Relaxed structures: P63mc PbI2(0001) [4H polytype] on P-421m BaTe3(100)

2 cells of PbI2(0001) on 1 of BaTe3(100), with [11-20] along [001]; the film is strained by +0.7% and −3.1% in the plane and +1.3% along its normal. The learned potential PET-MAD placed the film on the substrate, for up to three pairs of terminations. DFT then relaxed up to 6 Å on each side of the interface, with the rest of the substrate held and the rest of the film rigid, and the same atoms of each slab alone.

The interface (6 Ba, 16 I, 8 Pb and 18 Te atoms), relaxed in r2SCAN+rVV10:
48
Lattice="4.4264 0 0 0 7.9709 0 0 0 64.8" pbc="T T F"
Te 2.178 1.982 6.696
Te 3.931 0.34 8.134
Ba 0.004 3.974 8.696
Te 2.253 6.573 9.757
Te 2.222 2.357 10.822
Ba 0 0 12.372
Te 0.537 3.985 12.372
Te 2.197 5.586 13.972
Te 2.229 1.601 14.756
Te 3.889 0 16.357
Ba 0 3.985 16.357
Te 2.229 6.37 17.958
Te 2.197 2.385 18.742
Ba 0 0 20.343
Te 0.537 3.985 20.343
Te 2.197 5.586 21.943
Te 2.229 1.601 22.727
Te 3.889 0 24.328
Ba 0 3.985 24.328
Te 2.213 6.356 25.878
Te 2.167 2.576 26.912
Ba 4.424 7.964 28.029
Te 0.487 4.285 28.494
Te 2.23 5.923 29.935
I 1.697 3.349 32.845
I 3.96 7.509 32.847
Pb 3.916 4.797 34.707
Pb 1.727 0.841 34.797
I 1.704 6.113 36.643
I 3.941 2.249 36.677
I 1.709 3.599 39.984
I 3.922 7.585 39.984
Pb 3.921 2.236 41.895
Pb 1.708 6.221 41.895
I 1.71 0.877 43.808
I 3.924 4.862 43.808
I 1.708 3.517 47.133
I 3.921 7.503 47.133
Pb 1.71 0.896 49.047
Pb 3.924 4.881 49.047
I 3.921 2.254 50.96
I 1.708 6.239 50.96
I 1.721 3.637 54.278
I 3.934 7.622 54.278
Pb 3.925 2.272 56.187
Pb 1.712 6.258 56.187
I 1.704 0.908 58.103
I 3.917 4.894 58.103

The strained slab of P63mc PbI2(0001) [4H polytype] alone (16 I and 8 Pb atoms), relaxed in r2SCAN+rVV10:
24
Lattice="4.4264 0 0 0 7.9709 0 0 0 38.4" pbc="T T F"
I 1.702 3.457 6.556
I 3.916 7.443 6.554
Pb 1.703 0.844 8.469
Pb 3.915 4.828 8.469
I 3.916 2.21 10.379
I 1.701 6.196 10.377
I 1.704 3.612 13.727
I 3.917 7.598 13.727
Pb 3.916 2.248 15.639
Pb 1.703 6.234 15.639
I 1.705 0.889 17.551
I 3.918 4.875 17.551
I 1.703 3.53 20.876
I 3.916 7.515 20.876
Pb 1.705 0.909 22.79
Pb 3.918 4.894 22.79
I 3.916 2.266 24.703
I 1.703 6.252 24.703
I 1.715 3.65 28.021
I 3.928 7.635 28.021
Pb 3.919 2.285 29.93
Pb 1.706 6.271 29.93
I 1.699 0.921 31.846
I 3.912 4.906 31.846
